Relaxed structures: Fm-3m YB12(100) on Pnma La2TiO5(100)

3 cells of YB12(100) on 2 of La2TiO5(100), with [001] along [010]; the film is strained by +4.7% and +1.3% in the plane and −1.4% along its normal. The learned potential PET-MAD placed the film on the substrate, for up to three pairs of terminations. DFT then relaxed up to 6 Å on each side of the interface, with the rest of the substrate held and the rest of the film rigid, and the same atoms of each slab alone.

The interface (108 B, 32 La, 80 O, 16 Ti and 9 Y atoms), relaxed in r2SCAN+rVV10:
245
Lattice="-7.8388 0 0 -3.9194 -11.378 0 0 0 46.08" pbc="T T F"
O -10.726 -8.722 7.132
O -6.807 -8.722 7.132
O -5.687 -4.516 7.134
O -1.767 -4.516 7.134
La -6.833 -2.746 7.835
La -2.913 -2.746 7.835
La -6.818 -6.431 7.985
La -2.898 -6.431 7.985
Ti -10.745 -9.715 8.549
Ti -6.826 -9.715 8.549
O -6.835 -0.351 8.752
O -2.916 -0.351 8.752
O -8.798 -9.856 9.134
O -4.878 -9.856 9.134
O -4.918 -2.639 9.135
O -0.999 -2.639 9.135
O -8.827 -6.183 9.379
O -4.907 -6.183 9.379
O -6.923 -4.359 9.596
O -3.004 -4.359 9.596
O -6.84 -8.206 9.696
O -2.921 -8.206 9.696
Ti -8.867 -4.386 9.97
Ti -4.947 -4.386 9.97
La -4.886 -0.537 10.382
La -0.966 -0.537 10.382
La -8.805 -8.111 10.985
La -4.886 -8.111 10.985
O -8.847 -4.174 11.716
O -4.928 -4.174 11.716
O -6.852 -1.176 11.846
O -2.933 -1.176 11.846
O -8.819 -10.214 12.1
O -4.899 -10.214 12.1
O -6.859 -7.623 12.416
O -2.939 -7.623 12.416
La -6.859 -3.247 13.06
La -2.939 -3.247 13.06
La -10.778 -10.682 13.501
La -6.859 -10.682 13.501
Ti -6.859 -7.144 14.135
Ti -2.939 -7.144 14.135
O -8.819 -3.085 14.416
O -4.899 -3.085 14.416
O -6.859 -5.298 14.502
O -2.939 -5.298 14.502
O -8.819 -7.106 14.621
O -4.899 -7.106 14.621
O -6.859 -1.417 14.892
O -2.939 -1.417 14.892
O -8.819 -10.988 15.011
O -4.899 -10.988 15.011
O -10.778 -8.774 15.097
O -6.859 -8.774 15.097
Ti -4.899 -1.455 15.378
Ti -0.98 -1.455 15.378
La -8.819 -4.993 16.012
La -4.899 -4.993 16.012
La -8.819 -8.936 16.453
La -4.899 -8.936 16.453
O -4.899 -1.934 17.097
O -0.98 -1.934 17.097
O -6.859 -4.526 17.413
O -2.939 -4.526 17.413
O -8.819 -6.853 17.598
O -4.899 -6.853 17.598
O -10.778 -9.444 17.914
O -6.859 -9.444 17.914
La -6.859 -2.442 18.558
La -2.939 -2.442 18.558
La -6.859 -6.385 18.999
La -2.939 -6.385 18.999
Ti -10.778 -9.923 19.633
Ti -6.859 -9.923 19.633
O -4.899 -2.604 19.914
O -0.98 -2.604 19.914
O -6.859 -0.391 20
O -2.939 -0.391 20
O -8.819 -9.961 20.119
O -4.899 -9.961 20.119
O -6.859 -4.272 20.39
O -2.939 -4.272 20.39
O -8.819 -6.08 20.509
O -4.899 -6.08 20.509
O -6.859 -8.293 20.595
O -2.939 -8.293 20.595
Ti -8.819 -4.234 20.876
Ti -4.899 -4.234 20.876
La -4.899 -0.696 21.51
La -0.98 -0.696 21.51
La -8.819 -8.131 21.951
La -4.899 -8.131 21.951
O -8.819 -3.755 22.595
O -4.899 -3.755 22.595
O -2.947 -1.189 22.84
O -6.851 -1.215 22.911
O -8.853 -10.224 23.084
O -4.896 -10.209 23.08
O -2.878 -7.497 23.426
O -6.873 -7.442 23.44
La -2.967 -3.256 24.03
La -6.84 -3.27 24.105
La -6.894 -10.729 24.433
La -10.802 -10.782 24.497
Ti -6.855 -7.103 25.187
Ti -2.869 -7.112 25.157
O -8.83 -3.05 25.406
O -4.827 -7.106 25.512
O -2.891 -5.224 25.48
O -4.881 -3.163 25.599
O -8.754 -7.049 25.659
O -6.836 -5.228 25.658
O -3.04 -1.396 25.718
O -4.954 -11.083 25.945
O -6.894 -8.867 25.923
O -6.818 -1.468 25.884
O -8.83 -11.03 26.045
O -10.692 -8.855 25.973
Ti -5.077 -1.469 26.46
Ti -1.328 -1.517 26.452
La -4.785 -5.126 27.046
La -8.838 -4.913 26.985
La -4.879 -8.979 27.161
La -8.793 -8.988 27.367
O -2.739 -6.653 27.697
O -6.384 -7.048 27.794
O -1.937 -2.547 27.833
O -5.209 -1.664 28.317
B -10.146 -6.814 28.988
B -6.546 -6.529 29.056
B -2.611 -2.796 29.082
B -5.678 -2.871 29.196
B -4.288 -11.239 29.417
B -10.667 -10.356 29.427
B -4.209 -3.687 29.391
B -4.189 -1.83 29.421
B -5.705 -10.415 29.455
B -4.227 -9.501 29.62
B -8.578 -7.312 29.605
B -8.017 -5.748 29.59
B -7.188 -10.292 30.245
B -7.114 -2.8 30.224
B -9.185 -10.362 30.25
B -3.317 -6.608 30.331
B -5.263 -6.522 30.277
B -1.39 -2.822 30.327
B -8.172 -1.373 30.44
B -8.247 -8.844 30.471
B -4.229 -5.084 30.518
B -8.153 -4.26 30.471
B -4.298 -8.03 30.589
B -4.206 -0.436 30.553
B -9.506 -9.057 31.707
B -6.897 -9.028 31.679
B -5.651 -7.793 31.703
B -2.924 -7.823 31.73
B -5.588 -5.296 31.702
B -2.894 -5.338 31.695
B -6.834 -4.051 31.676
B -1.634 -4.093 31.695
B -6.857 -1.497 31.658
B -1.628 -1.481 31.672
B -5.617 -0.23 31.678
B -2.885 -0.23 31.699
Y -4.259 -2.765 31.816
Y -4.253 -10.39 31.879
Y -8.149 -6.55 31.931
B -6.824 -10.339 32.935
B -4.253 -5.291 32.944
B -6.825 -2.762 32.93
B -1.682 -2.776 32.918
B -4.259 -0.224 32.934
B -9.528 -10.351 32.951
B -8.182 -9.111 32.989
B -4.268 -7.83 32.952
B -2.925 -6.559 32.975
B -5.594 -6.549 32.964
B -8.166 -4.024 32.962
B -8.171 -1.527 32.965
B -10.77 -10.349 34.172
B -5.579 -10.348 34.174
B -4.256 -9.076 34.19
B -8.174 -7.826 34.182
B -9.498 -6.555 34.174
B -6.851 -6.557 34.172
B -8.175 -5.284 34.19
B -4.255 -4.034 34.182
B -5.579 -2.763 34.174
B -2.931 -2.764 34.172
B -4.256 -1.491 34.19
B -0.336 -0.241 34.182
Y -8.175 -10.349 35.444
B -10.755 -9.053 35.404
B -5.592 -9.049 35.405
B -9.507 -7.856 35.403
B -6.839 -7.852 35.403
Y -4.255 -6.556 35.444
B -9.512 -5.256 35.405
B -6.836 -5.26 35.404
B -5.588 -4.064 35.403
B -2.92 -4.059 35.403
Y -8.175 -2.764 35.444
B -5.592 -1.464 35.405
B -2.917 -1.467 35.404
B -6.839 -0.266 35.403
B -1.668 -0.271 35.403
B -10.771 -10.348 36.633
B -5.58 -10.348 36.627
B -4.256 -9.078 36.622
B -8.175 -7.826 36.624
B -9.5 -6.556 36.627
B -6.852 -6.555 36.633
B -8.175 -5.285 36.622
B -4.256 -4.033 36.624
B -5.58 -2.763 36.627
B -2.933 -2.763 36.633
B -4.256 -1.493 36.622
B -0.336 -0.241 36.624
B -9.538 -10.347 37.894
B -6.817 -10.348 37.882
B -8.174 -9.04 37.906
B -4.252 -7.87 37.907
B -5.619 -6.554 37.894
B -2.898 -6.555 37.882
B -4.254 -5.247 37.906
B -8.172 -4.077 37.907
B -6.817 -2.763 37.882
B -1.699 -2.761 37.894
B -8.174 -1.455 37.906
B -4.252 -0.284 37.907
B -9.55 -9.004 38.943
B -5.635 -7.9 38.936
B -2.875 -7.882 38.946
B -5.63 -5.211 38.943
B -6.795 -4.09 38.946
B -1.716 -4.108 38.936
B -1.711 -1.418 38.943
B -5.635 -0.315 38.936
B -2.875 -0.297 38.946
Y -4.26 -10.351 38.961
B -6.801 -9.024 38.953
Y -8.18 -6.558 38.961
B -2.881 -5.231 38.953
Y -4.26 -2.765 38.961
B -6.801 -1.439 38.953

The strained slab of Fm-3m YB12(100) alone (108 B and 9 Y atoms), relaxed in r2SCAN+rVV10:
117
Lattice="-7.8388 0 0 -3.9194 -11.378 0 0 0 23.04" pbc="T T F"
B -4.248 -11.175 6.769
B -10.66 -10.332 6.799
B -5.68 -10.331 6.8
B -4.252 -9.488 6.766
B -8.168 -7.382 6.769
B -9.599 -6.539 6.8
B -6.74 -6.539 6.799
B -8.171 -5.696 6.766
B -4.248 -3.589 6.769
B -5.679 -2.746 6.8
B -2.821 -2.746 6.799
B -4.252 -1.903 6.766
B -9.184 -10.331 7.568
B -7.156 -10.332 7.566
B -5.264 -6.538 7.568
B -3.237 -6.54 7.566
B -7.156 -2.747 7.566
B -1.345 -2.746 7.568
B -8.169 -8.872 7.767
B -4.252 -7.998 7.762
B -4.25 -5.079 7.767
B -8.171 -4.206 7.762
B -8.169 -1.287 7.767
B -4.252 -0.413 7.762
B -6.851 -9.053 8.983
B -9.491 -9.05 8.979
B -5.567 -7.821 8.983
B -2.933 -7.82 8.98
B -5.572 -5.257 8.979
B -2.931 -5.26 8.983
B -6.852 -4.027 8.979
B -1.647 -4.029 8.984
B -6.851 -1.468 8.983
B -1.652 -1.464 8.979
B -5.567 -0.236 8.983
B -2.933 -0.235 8.98
Y -4.252 -10.33 9.222
Y -8.171 -6.538 9.222
Y -4.252 -2.745 9.222
B -9.513 -10.33 10.233
B -6.829 -10.333 10.236
B -5.593 -6.537 10.233
B -2.909 -6.541 10.236
B -6.829 -2.748 10.236
B -1.674 -2.745 10.233
B -8.172 -9.079 10.265
B -4.25 -7.79 10.27
B -4.252 -5.287 10.265
B -8.169 -3.997 10.27
B -8.172 -1.494 10.265
B -4.25 -0.205 10.27
B -10.766 -10.333 11.477
B -5.575 -10.331 11.48
B -4.252 -9.06 11.495
B -8.17 -7.809 11.487
B -9.494 -6.538 11.48
B -6.847 -6.54 11.477
B -8.171 -5.267 11.495
B -4.251 -4.017 11.487
B -5.575 -2.746 11.48
B -2.927 -2.747 11.477
B -4.252 -1.475 11.495
B -0.332 -0.224 11.487
Y -8.171 -10.332 12.749
B -10.751 -9.036 12.71
B -5.588 -9.032 12.71
B -9.503 -7.839 12.709
B -6.835 -7.835 12.708
Y -4.251 -6.539 12.749
B -9.508 -5.24 12.71
B -6.832 -5.243 12.71
B -5.584 -4.047 12.709
B -2.916 -4.042 12.708
Y -8.171 -2.747 12.749
B -2.912 -1.45 12.71
B -5.588 -1.447 12.71
B -1.664 -0.254 12.709
B -6.835 -0.249 12.708
B -10.767 -10.331 13.938
B -5.576 -10.332 13.932
B -4.252 -9.062 13.927
B -8.171 -7.809 13.929
B -9.496 -6.539 13.932
B -6.848 -6.538 13.938
B -8.171 -5.269 13.927
B -4.252 -4.017 13.929
B -5.576 -2.747 13.932
B -2.928 -2.746 13.938
B -4.252 -1.476 13.927
B -0.332 -0.224 13.929
B -9.534 -10.33 15.199
B -6.813 -10.331 15.187
B -8.17 -9.023 15.211
B -4.248 -7.853 15.212
B -5.615 -6.537 15.199
B -2.894 -6.538 15.187
B -4.25 -5.231 15.211
B -8.168 -4.06 15.212
B -6.813 -2.746 15.187
B -1.695 -2.745 15.199
B -8.17 -1.438 15.211
B -4.248 -0.268 15.212
B -9.546 -8.987 16.248
B -5.631 -7.884 16.242
B -5.626 -5.194 16.248
B -1.711 -4.091 16.242
B -1.707 -1.402 16.248
B -5.631 -0.298 16.242
Y -4.256 -10.334 16.266
B -6.797 -9.007 16.259
B -2.871 -7.866 16.252
Y -8.176 -6.541 16.266
B -2.877 -5.214 16.259
B -6.791 -4.073 16.252
Y -4.256 -2.748 16.266
B -6.797 -1.422 16.259
B -2.871 -0.28 16.252

The interface (108 B, 32 La, 80 O, 16 Ti and 9 Y atoms), relaxed in r2SCAN+rVV10:
245
Lattice="-7.8388 0 0 -3.9194 -11.378 0 0 0 46.08" pbc="T T F"
O -10.726 -8.722 6.854
O -6.807 -8.722 6.854
O -5.687 -4.516 6.855
O -1.767 -4.516 6.855
La -6.833 -2.746 7.556
La -2.913 -2.746 7.556
La -6.818 -6.431 7.707
La -2.898 -6.431 7.707
Ti -10.745 -9.715 8.27
Ti -6.826 -9.715 8.27
O -6.835 -0.351 8.473
O -2.916 -0.351 8.473
O -8.798 -9.856 8.856
O -4.878 -9.856 8.856
O -4.918 -2.639 8.857
O -0.999 -2.639 8.857
O -8.827 -6.183 9.101
O -4.907 -6.183 9.101
O -6.923 -4.359 9.318
O -3.004 -4.359 9.318
O -6.84 -8.206 9.418
O -2.921 -8.206 9.418
Ti -8.867 -4.386 9.692
Ti -4.947 -4.386 9.692
La -4.886 -0.537 10.104
La -0.966 -0.537 10.104
La -8.805 -8.111 10.707
La -4.886 -8.111 10.707
O -8.847 -4.174 11.438
O -4.928 -4.174 11.438
O -6.852 -1.176 11.567
O -2.933 -1.176 11.567
O -8.819 -10.214 11.821
O -4.899 -10.214 11.821
O -6.859 -7.623 12.138
O -2.939 -7.623 12.138
La -6.859 -3.247 12.782
La -2.939 -3.247 12.782
La -10.778 -10.682 13.223
La -6.859 -10.682 13.223
Ti -6.859 -7.144 13.857
Ti -2.939 -7.144 13.857
O -8.819 -3.085 14.138
O -4.899 -3.085 14.138
O -6.859 -5.298 14.224
O -2.939 -5.298 14.224
O -8.819 -7.106 14.343
O -4.899 -7.106 14.343
O -6.859 -1.417 14.613
O -2.939 -1.417 14.613
O -8.819 -10.988 14.732
O -4.899 -10.988 14.732
O -10.778 -8.774 14.819
O -6.859 -8.774 14.819
Ti -4.899 -1.455 15.1
Ti -0.98 -1.455 15.1
La -8.819 -4.993 15.733
La -4.899 -4.993 15.733
La -8.819 -8.936 16.175
La -4.899 -8.936 16.175
O -4.899 -1.934 16.819
O -0.98 -1.934 16.819
O -6.859 -4.526 17.135
O -2.939 -4.526 17.135
O -8.819 -6.853 17.319
O -4.899 -6.853 17.319
O -10.778 -9.444 17.636
O -6.859 -9.444 17.636
La -6.859 -2.442 18.28
La -2.939 -2.442 18.28
La -6.859 -6.385 18.721
La -2.939 -6.385 18.721
Ti -10.778 -9.923 19.355
Ti -6.859 -9.923 19.355
O -4.899 -2.604 19.636
O -0.98 -2.604 19.636
O -6.859 -0.391 19.722
O -2.939 -0.391 19.722
O -8.819 -9.961 19.841
O -4.899 -9.961 19.841
O -6.859 -4.272 20.111
O -2.939 -4.272 20.111
O -8.819 -6.08 20.23
O -4.899 -6.08 20.23
O -6.859 -8.293 20.317
O -2.939 -8.293 20.317
Ti -8.819 -4.234 20.598
Ti -4.899 -4.234 20.598
La -4.899 -0.696 21.232
La -0.98 -0.696 21.232
La -8.819 -8.131 21.673
La -4.899 -8.131 21.673
O -8.819 -3.755 22.317
O -4.899 -3.755 22.317
O -6.841 -1.224 22.594
O -2.946 -1.157 22.643
O -4.89 -10.223 22.849
O -8.791 -10.225 22.855
O -6.909 -7.446 23.087
O -2.949 -7.378 23.076
La -6.818 -3.267 23.772
La -2.956 -3.242 23.755
La -10.738 -10.812 24.232
La -6.832 -10.782 24.289
Ti -6.906 -7.098 24.822
Ti -3.012 -7.078 24.82
O -8.807 -3.051 24.994
O -4.971 -7.058 25.127
O -2.964 -5.205 25.237
O -4.883 -3.141 25.233
O -8.865 -7.033 25.264
O -6.883 -5.274 25.438
O -10.773 -8.845 25.558
O -6.811 -1.476 25.57
O -2.913 -1.49 25.685
O -4.857 -11.074 25.783
O -6.886 -8.73 25.798
O -8.775 -11.052 25.854
Ti -0.772 -1.611 26.156
Ti -4.739 -1.514 26.246
La -4.877 -5.082 26.708
La -8.908 -4.93 26.682
La -4.835 -8.993 26.979
La -8.93 -8.717 27.019
O -3.57 -6.944 27.411
O -8.367 -2.716 27.551
O -4.743 -2.1 27.967
O -8.619 -6.647 28.181
B -8.721 -5.891 29.398
B -4.965 -1.705 29.384
B -6.184 -5.617 29.542
B -10.052 -9.75 29.555
Y -3.529 -6.947 29.63
Y -7.435 -3.082 29.579
B -6.087 -0.33 29.639
B -0.957 -0.277 29.609
B -4.877 -9.753 29.685
Y -7.428 -10.758 29.75
B -6.022 -8.446 29.757
B -2.013 -4.62 29.769
B -5.032 -4.571 29.893
B -2.026 -1.566 29.891
B -8.987 -8.523 30.021
B -3.494 -4.466 30.613
B -2.031 -3.123 30.608
B -4.945 -3.026 30.639
B -3.562 -1.794 30.647
B -6.053 -7.014 30.704
B -7.437 -5.747 30.729
B -3.522 -9.453 30.846
B -7.431 -8.332 30.763
B -8.852 -7.004 30.801
B -7.434 -0.617 30.783
B -10.028 -10.7 30.975
B -4.847 -10.737 31.028
B -8.707 -3.165 31.95
B -3.53 -8.214 32.032
B -4.838 -6.951 31.994
B -3.527 -5.654 31.976
B -7.446 -4.483 31.983
B -6.137 -3.125 31.978
B -7.434 -1.856 31.99
B -3.541 -0.626 32.018
B -8.768 -10.739 32.118
B -7.444 -9.474 32.077
B -10.049 -6.929 32.062
B -6.11 -10.74 32.166
Y -7.452 -6.95 33.202
B -4.847 -5.631 33.221
B -2.226 -5.596 33.246
B -8.783 -4.427 33.231
B -6.124 -4.437 33.218
Y -3.534 -3.139 33.171
B -0.941 -1.886 33.228
B -6.128 -1.849 33.247
Y -11.357 -10.714 33.272
B -8.773 -9.409 33.284
B -6.128 -9.386 33.292
B -10.054 -8.239 33.268
B -4.858 -8.226 33.256
B -4.847 -0.691 33.276
B -2.236 -0.715 33.272
B -8.78 -10.73 34.49
B -6.127 -10.73 34.492
B -7.454 -9.462 34.473
B -3.533 -8.205 34.483
B -10.046 -6.938 34.492
B -4.86 -6.937 34.49
B -3.535 -5.669 34.473
B -7.452 -4.412 34.483
B -8.78 -3.144 34.49
B -6.127 -3.145 34.492
B -7.454 -1.877 34.473
B -3.533 -0.62 34.483
B -10.03 -10.73 35.709
B -4.872 -10.73 35.708
B -3.533 -9.485 35.724
B -7.452 -8.185 35.72
B -8.791 -6.937 35.708
B -6.111 -6.938 35.709
B -7.452 -5.692 35.724
B -3.532 -4.392 35.72
B -4.872 -3.145 35.708
B -2.192 -3.145 35.709
B -3.533 -1.9 35.724
B -7.452 -0.599 35.72
Y -7.453 -10.731 36.751
Y -3.534 -6.939 36.751
Y -7.453 -3.146 36.751
B -10.024 -9.467 36.982
B -4.88 -9.471 36.983
B -8.798 -8.198 36.981
B -6.107 -8.2 36.98
B -8.799 -5.678 36.983
B -6.105 -5.674 36.982
B -4.879 -4.406 36.981
B -2.187 -4.408 36.98
B -4.88 -1.886 36.983
B -2.186 -1.882 36.982
B -6.107 -0.615 36.98
B -0.96 -0.613 36.981
B -7.452 -8.39 38.149
B -3.533 -4.598 38.149
B -7.452 -0.805 38.149
B -3.535 -9.281 38.153
B -7.455 -5.488 38.153
B -3.535 -1.695 38.153
B -10.367 -10.73 38.409
B -4.535 -10.731 38.413
B -8.454 -6.939 38.413
B -6.448 -6.938 38.409
B -4.535 -3.146 38.413
B -2.528 -3.145 38.409
B -7.449 -9.887 39.146
B -3.53 -6.094 39.146
B -7.449 -2.301 39.146
B -8.901 -10.733 39.194
B -6.001 -10.737 39.195
B -3.536 -7.78 39.152
B -9.92 -6.945 39.195
B -4.982 -6.94 39.194
B -7.455 -3.987 39.152
B -6.001 -3.152 39.195
B -8.901 -3.147 39.194
B -3.536 -0.194 39.152

The strained slab of Fm-3m YB12(100) alone (108 B and 9 Y atoms), relaxed in r2SCAN+rVV10:
117
Lattice="-7.8388 0 0 -3.9194 -11.378 0 0 0 23.04" pbc="T T F"
B -4.942 -9.803 6.718
B -8.866 -7.932 6.717
B -8.862 -6.01 6.718
B -4.947 -4.139 6.717
B -4.942 -2.218 6.718
B -1.028 -0.346 6.717
Y -7.423 -10.774 6.794
Y -3.504 -6.981 6.794
Y -7.423 -3.189 6.794
B -9.908 -9.237 6.979
B -5.993 -8.498 6.986
B -5.989 -5.444 6.979
B -2.074 -4.706 6.986
B -2.069 -1.651 6.979
B -5.993 -0.913 6.986
B -9.867 -10.762 7.752
B -3.545 -9.46 7.846
B -7.469 -8.28 7.849
B -5.947 -6.97 7.751
B -7.465 -5.667 7.846
B -3.549 -4.487 7.849
B -2.028 -3.177 7.751
B -3.545 -1.874 7.846
B -7.469 -0.695 7.849
B -4.802 -10.765 8.125
B -8.722 -6.972 8.125
B -4.802 -3.18 8.125
B -8.704 -10.766 9.089
B -7.431 -9.483 9.149
B -3.517 -8.255 9.146
B -4.785 -6.973 9.089
B -3.512 -5.691 9.149
B -7.437 -4.462 9.146
B -8.704 -3.181 9.089
B -7.431 -1.898 9.149
B -3.517 -0.67 9.146
B -6.076 -10.765 9.287
B -9.995 -6.972 9.287
B -6.076 -3.18 9.287
Y -11.341 -10.765 10.387
B -8.784 -9.509 10.372
B -6.14 -9.403 10.401
B -10.067 -8.327 10.401
B -4.865 -8.236 10.374
Y -7.421 -6.972 10.387
B -4.865 -5.716 10.372
B -2.221 -5.611 10.401
B -6.147 -4.535 10.401
B -8.784 -4.443 10.374
Y -3.502 -3.179 10.387
B -0.946 -1.923 10.372
B -6.14 -1.818 10.401
B -4.865 -0.65 10.374
B -2.228 -0.742 10.401
B -8.78 -10.763 11.626
B -6.127 -10.764 11.627
B -7.454 -9.495 11.609
B -3.533 -8.238 11.619
B -10.046 -6.971 11.627
B -4.861 -6.97 11.626
B -3.535 -5.703 11.609
B -7.452 -4.446 11.619
B -8.78 -3.178 11.626
B -6.127 -3.178 11.627
B -7.454 -1.91 11.609
B -3.533 -0.653 11.619
B -10.03 -10.764 12.845
B -4.872 -10.763 12.843
B -8.792 -6.971 12.843
B -6.111 -6.971 12.845
B -4.872 -3.178 12.843
B -2.192 -3.178 12.845
B -3.533 -9.518 12.859
B -7.452 -8.218 12.856
B -7.452 -5.726 12.859
B -3.533 -4.425 12.856
B -3.533 -1.933 12.859
B -7.452 -0.632 12.856
Y -7.454 -10.764 13.887
Y -3.534 -6.972 13.887
Y -7.454 -3.179 13.887
B -10.025 -9.5 14.117
B -4.88 -9.504 14.118
B -8.799 -8.232 14.117
B -6.107 -8.234 14.115
B -8.799 -5.712 14.118
B -6.106 -5.708 14.117
B -4.879 -4.439 14.117
B -2.188 -4.441 14.115
B -4.88 -1.919 14.118
B -2.186 -1.915 14.117
B -6.107 -0.648 14.115
B -0.96 -0.646 14.117
B -3.536 -9.314 15.288
B -7.453 -8.424 15.284
B -7.455 -5.521 15.288
B -3.533 -4.631 15.284
B -3.536 -1.729 15.288
B -7.453 -0.839 15.284
B -10.367 -10.764 15.545
B -4.535 -10.765 15.549
B -8.455 -6.972 15.549
B -6.448 -6.971 15.545
B -4.535 -3.179 15.549
B -2.529 -3.178 15.545
B -8.902 -10.766 16.33
B -6.001 -10.771 16.33
B -7.45 -9.92 16.282
B -3.536 -7.813 16.288
B -9.921 -6.978 16.33
B -4.982 -6.973 16.33
B -3.53 -6.127 16.282
B -7.455 -4.02 16.288
B -8.902 -3.181 16.33
B -6.001 -3.185 16.33
B -7.45 -2.335 16.282
B -3.536 -0.228 16.288
